Relaxed structures: P42/mnm TaO2(100) on R-3m MgCN2(01-12)

7 cells of TaO2(100) on 6 of MgCN2(01-12), with [010] along [01-1-1]; the film is strained by +2.4% and −2.6% in the plane and −0.3% along its normal. The learned potential PET-MAD placed the film on the substrate, for up to three pairs of terminations. DFT then relaxed up to 6 Å on each side of the interface, with the rest of the substrate held and the rest of the film rigid, and the same atoms of each slab alone.

The interface (42 C, 42 Mg, 84 N, 70 O and 35 Ta atoms), relaxed in r2SCAN+rVV10:
273
Lattice="0 5.0642 0 -19.4571 0 0 0 0 43.2" pbc="T T F"
N -17.837 2.479 6.709
N -14.594 2.479 6.709
N -11.352 2.479 6.709
N -8.109 2.479 6.709
N -4.866 2.479 6.709
N -1.623 2.479 6.709
C -17.836 1.314 7.035
C -14.593 1.314 7.035
C -11.35 1.314 7.035
C -8.107 1.314 7.035
C -4.864 1.314 7.035
C -1.621 1.314 7.035
Mg -16.216 3.781 7.149
Mg -12.973 3.781 7.149
Mg -9.73 3.781 7.149
Mg -6.487 3.781 7.149
Mg -3.244 3.781 7.149
Mg -0.001 3.781 7.149
N -17.836 0.133 7.402
N -14.593 0.133 7.402
N -11.351 0.133 7.402
N -8.108 0.133 7.402
N -4.865 0.133 7.402
N -1.622 0.133 7.402
N -16.215 3.556 9.281
N -12.973 3.556 9.281
N -9.73 3.556 9.281
N -6.487 3.556 9.281
N -3.244 3.556 9.281
N -0.001 3.556 9.281
Mg -17.837 4.945 9.644
Mg -14.594 4.945 9.644
Mg -11.351 4.945 9.644
Mg -8.108 4.945 9.644
Mg -4.866 4.945 9.644
Mg -1.623 4.945 9.644
C -16.215 2.411 9.694
C -12.973 2.411 9.694
C -9.73 2.411 9.694
C -6.487 2.411 9.694
C -3.244 2.411 9.694
C -0.001 2.411 9.694
N -16.215 1.263 10.107
N -12.972 1.263 10.107
N -9.729 1.263 10.107
N -6.486 1.263 10.107
N -3.244 1.263 10.107
N -0.001 1.263 10.107
N -17.836 4.582 11.826
N -14.593 4.582 11.826
N -11.35 4.582 11.826
N -8.107 4.582 11.826
N -4.864 4.582 11.826
N -1.621 4.582 11.826
Mg -16.214 0.911 12.279
Mg -12.971 0.911 12.279
Mg -9.729 0.911 12.279
Mg -6.486 0.911 12.279
Mg -3.243 0.911 12.279
Mg 0 0.911 12.279
C -17.836 3.443 12.279
C -14.593 3.443 12.279
C -11.35 3.443 12.279
C -8.107 3.443 12.279
C -4.864 3.443 12.279
C -1.621 3.443 12.279
N -17.836 2.304 12.732
N -14.593 2.304 12.732
N -11.35 2.304 12.732
N -8.107 2.304 12.732
N -4.864 2.304 12.732
N -1.621 2.304 12.732
N -16.214 0.556 14.435
N -12.971 0.556 14.435
N -9.729 0.556 14.435
N -6.486 0.556 14.435
N -3.243 0.556 14.435
N 0 0.556 14.435
Mg -17.836 1.949 14.888
Mg -14.593 1.949 14.888
Mg -11.35 1.949 14.888
Mg -8.107 1.949 14.888
Mg -4.864 1.949 14.888
Mg -1.621 1.949 14.888
C -16.214 4.481 14.888
C -12.971 4.481 14.888
C -9.729 4.481 14.888
C -6.486 4.481 14.888
C -3.243 4.481 14.888
C 0 4.481 14.888
N -16.214 3.343 15.341
N -12.971 3.343 15.341
N -9.729 3.343 15.341
N -6.486 3.343 15.341
N -3.243 3.343 15.341
N 0 3.343 15.341
N -17.836 1.594 17.045
N -14.593 1.594 17.045
N -11.35 1.594 17.045
N -8.107 1.594 17.045
N -4.864 1.594 17.045
N -1.621 1.594 17.045
C -17.836 0.456 17.498
C -14.593 0.456 17.498
C -11.35 0.456 17.498
C -8.107 0.456 17.498
C -4.864 0.456 17.498
C -1.621 0.456 17.498
Mg -16.214 2.988 17.498
Mg -12.971 2.988 17.498
Mg -9.729 2.988 17.498
Mg -6.486 2.988 17.498
Mg -3.243 2.988 17.498
Mg 0 2.988 17.498
N -17.836 4.381 17.951
N -14.593 4.381 17.951
N -11.35 4.381 17.951
N -8.107 4.381 17.951
N -4.864 4.381 17.951
N -1.621 4.381 17.951
N -12.969 2.617 19.622
N -9.735 2.585 19.605
N -6.492 2.601 19.616
N -3.257 2.631 19.648
N -19.454 2.604 19.729
N -16.196 2.645 19.652
C -16.164 1.523 20.134
C -12.932 1.49 20.088
C -9.731 1.461 20.08
C -6.526 1.475 20.084
C -3.292 1.511 20.134
Mg -14.556 4.016 20.113
Mg -11.334 3.979 20.073
Mg -8.124 3.969 20.068
Mg -4.9 3.999 20.11
Mg -17.815 4.032 20.17
Mg -1.644 4.023 20.173
C 0 1.506 20.278
N -6.559 0.344 20.55
N -9.726 0.333 20.552
N -16.133 0.396 20.615
N -12.897 0.358 20.551
N -3.326 0.385 20.618
N -0.002 0.398 20.814
N -11.314 3.549 22.175
N -8.164 3.516 22.152
N -17.682 3.619 22.25
N -14.454 3.642 22.245
N -4.996 3.606 22.224
N -1.764 3.6 22.25
Mg -9.713 4.94 22.643
Mg -12.792 5.022 22.648
Mg -6.66 4.974 22.638
Mg -15.98 5.049 22.723
Mg -3.478 5.017 22.724
C -11.232 2.501 22.795
C -8.226 2.473 22.783
C -14.267 2.581 22.836
C -5.212 2.567 22.842
C -2.164 2.65 22.932
C -17.324 2.657 22.933
Mg -0.006 4.58 22.915
N -11.152 1.42 23.364
N -8.287 1.401 23.374
N -14.073 1.509 23.384
N -5.439 1.513 23.41
N -16.929 1.73 23.603
N -2.608 1.745 23.598
O -9.736 4.419 24.522
O -6.858 4.484 24.522
O -1.203 4.929 24.532
O -12.583 4.625 24.582
O -18.294 4.856 24.562
O -15.468 4.728 24.666
O -4.027 4.721 24.653
Ta -13.929 0.511 25.521
Ta -10.98 0.549 25.465
Ta -5.632 0.538 25.494
Ta -8.353 0.55 25.489
Ta -16.892 0.698 25.574
Ta -2.653 0.679 25.566
Ta -0.023 0.48 26.014
O -12.549 1.742 26.283
O -15.314 1.799 26.295
O -4.168 1.806 26.292
O -9.728 1.819 26.381
O -6.914 1.808 26.36
O -18.163 2.022 26.373
O -1.366 1.997 26.387
O -13.909 4.306 26.942
O -11.15 4.331 26.911
O -8.324 4.304 26.934
O -5.576 4.34 26.946
O -16.725 4.42 26.995
O -2.747 4.401 26.993
O -0.027 4.206 27.265
Ta -15.32 3.133 27.949
Ta -12.469 3.105 27.947
Ta -4.189 3.135 27.934
Ta -9.766 3.142 27.95
Ta -6.968 3.12 27.964
Ta -17.916 3.11 28.072
Ta -1.575 3.098 28.077
O -0.021 1.931 28.909
O -13.878 1.952 28.934
O -16.62 1.877 28.966
O -11.132 1.94 28.962
O -2.875 1.884 28.966
O -8.342 1.969 28.956
O -5.6 1.957 28.954
O -15.284 4.468 29.419
O -12.518 4.477 29.377
O -9.738 4.498 29.388
O -6.963 4.488 29.393
O -4.195 4.475 29.414
O -18.082 4.447 29.476
O -1.405 4.447 29.475
Ta -16.69 0.567 30.433
Ta -13.91 0.567 30.433
Ta -11.13 0.567 30.433
Ta -8.351 0.567 30.433
Ta -5.571 0.567 30.433
Ta -2.792 0.567 30.433
Ta -0.012 0.567 30.433
O -18.081 1.677 31.518
O -15.301 1.677 31.518
O -12.521 1.677 31.518
O -9.742 1.677 31.518
O -6.962 1.677 31.518
O -4.183 1.677 31.518
O -1.403 1.677 31.518
O -16.693 4.254 31.899
O -13.913 4.254 31.899
O -11.134 4.254 31.899
O -8.354 4.254 31.899
O -5.574 4.254 31.899
O -2.795 4.254 31.899
O -0.015 4.254 31.899
Ta -18.081 3.081 32.883
Ta -15.301 3.081 32.883
Ta -12.522 3.081 32.883
Ta -9.742 3.081 32.883
Ta -6.963 3.081 32.883
Ta -4.183 3.081 32.883
Ta -1.403 3.081 32.883
O -16.693 1.939 33.978
O -13.913 1.939 33.978
O -11.134 1.939 33.978
O -8.354 1.939 33.978
O -5.574 1.939 33.978
O -2.795 1.939 33.978
O -0.015 1.939 33.978
O -18.075 4.317 34.518
O -15.296 4.317 34.518
O -12.516 4.317 34.518
O -9.737 4.317 34.518
O -6.957 4.317 34.518
O -4.178 4.317 34.518
O -1.398 4.317 34.518
Ta -16.684 0.538 35.262
Ta -13.905 0.538 35.262
Ta -11.125 0.538 35.262
Ta -8.345 0.538 35.262
Ta -5.566 0.538 35.262
Ta -2.786 0.538 35.262
Ta -0.007 0.538 35.262
O -18.076 0.904 36.562
O -15.296 0.904 36.562
O -12.516 0.904 36.562
O -9.737 0.904 36.562
O -6.957 0.904 36.562
O -4.178 0.904 36.562
O -1.398 0.904 36.562

The strained slab of P42/mnm TaO2(100) alone (70 O and 35 Ta atoms), relaxed in r2SCAN+rVV10:
105
Lattice="0 5.0642 0 -19.4571 0 0 0 0 25.6" pbc="T T F"
O -4.106 0.26 6.637
O -1.478 0.281 6.637
O -9.723 0.527 6.627
O -15.369 0.573 6.628
O -18.103 4.948 6.942
O -12.545 5.043 6.922
O -6.948 4.963 6.918
Ta -5.431 0.567 7.914
Ta -0.153 0.576 7.92
Ta -16.679 0.554 8.042
Ta -14.009 0.636 7.976
Ta -11.066 0.555 7.996
Ta -8.364 0.6 7.984
Ta -2.792 0.469 8.162
O -18.121 1.817 8.715
O -12.492 1.81 8.714
O -6.923 1.841 8.657
O -4.166 1.837 8.842
O -9.766 1.85 8.843
O -1.433 1.84 8.851
O -15.368 1.882 8.855
O -16.661 4.213 9.34
O -11.077 4.209 9.285
O -13.932 4.27 9.257
O -8.394 4.263 9.275
O -5.53 4.268 9.258
O -0.058 4.261 9.254
O -2.814 4.1 9.358
Ta -6.964 3.122 10.343
Ta -18.133 3.108 10.367
Ta -15.197 3.114 10.424
Ta -12.563 3.122 10.363
Ta -9.694 3.094 10.423
Ta -4.315 3.079 10.435
Ta -1.299 3.097 10.431
O -19.438 1.909 11.396
O -13.863 1.92 11.4
O -8.342 1.944 11.393
O -5.624 1.925 11.395
O -16.683 1.975 11.357
O -11.112 1.97 11.369
O -2.82 1.987 11.374
O -18.082 4.484 11.777
O -15.315 4.508 11.798
O -12.495 4.486 11.78
O -9.747 4.512 11.781
O -6.96 4.501 11.777
O -4.178 4.512 11.772
O -1.422 4.507 11.781
Ta -16.69 0.562 12.845
Ta -13.911 0.562 12.845
Ta -11.131 0.562 12.845
Ta -8.351 0.562 12.845
Ta -5.572 0.562 12.845
Ta -2.792 0.562 12.845
Ta -0.013 0.562 12.845
O -18.081 1.672 13.93
O -15.302 1.672 13.93
O -12.522 1.672 13.93
O -9.742 1.672 13.93
O -6.963 1.672 13.93
O -4.183 1.672 13.93
O -1.404 1.672 13.93
O -16.693 4.249 14.311
O -13.914 4.249 14.311
O -11.134 4.249 14.311
O -8.355 4.249 14.311
O -5.575 4.249 14.311
O -2.795 4.249 14.311
O -0.016 4.249 14.311
Ta -18.082 3.076 15.294
Ta -15.302 3.076 15.294
Ta -12.522 3.076 15.294
Ta -9.743 3.076 15.294
Ta -6.963 3.076 15.294
Ta -4.184 3.076 15.294
Ta -1.404 3.076 15.294
O -16.693 1.934 16.39
O -13.914 1.934 16.39
O -11.134 1.934 16.39
O -8.355 1.934 16.39
O -5.575 1.934 16.39
O -2.795 1.934 16.39
O -0.016 1.934 16.39
O -18.076 4.312 16.93
O -15.296 4.312 16.93
O -12.517 4.312 16.93
O -9.737 4.312 16.93
O -6.958 4.312 16.93
O -4.178 4.312 16.93
O -1.399 4.312 16.93
Ta -16.685 0.533 17.674
Ta -13.905 0.533 17.674
Ta -11.126 0.533 17.674
Ta -8.346 0.533 17.674
Ta -5.566 0.533 17.674
Ta -2.787 0.533 17.674
Ta -0.007 0.533 17.674
O -18.076 0.899 18.974
O -15.296 0.899 18.974
O -12.517 0.899 18.974
O -9.737 0.899 18.974
O -6.958 0.899 18.974
O -4.178 0.899 18.974
O -1.399 0.899 18.974
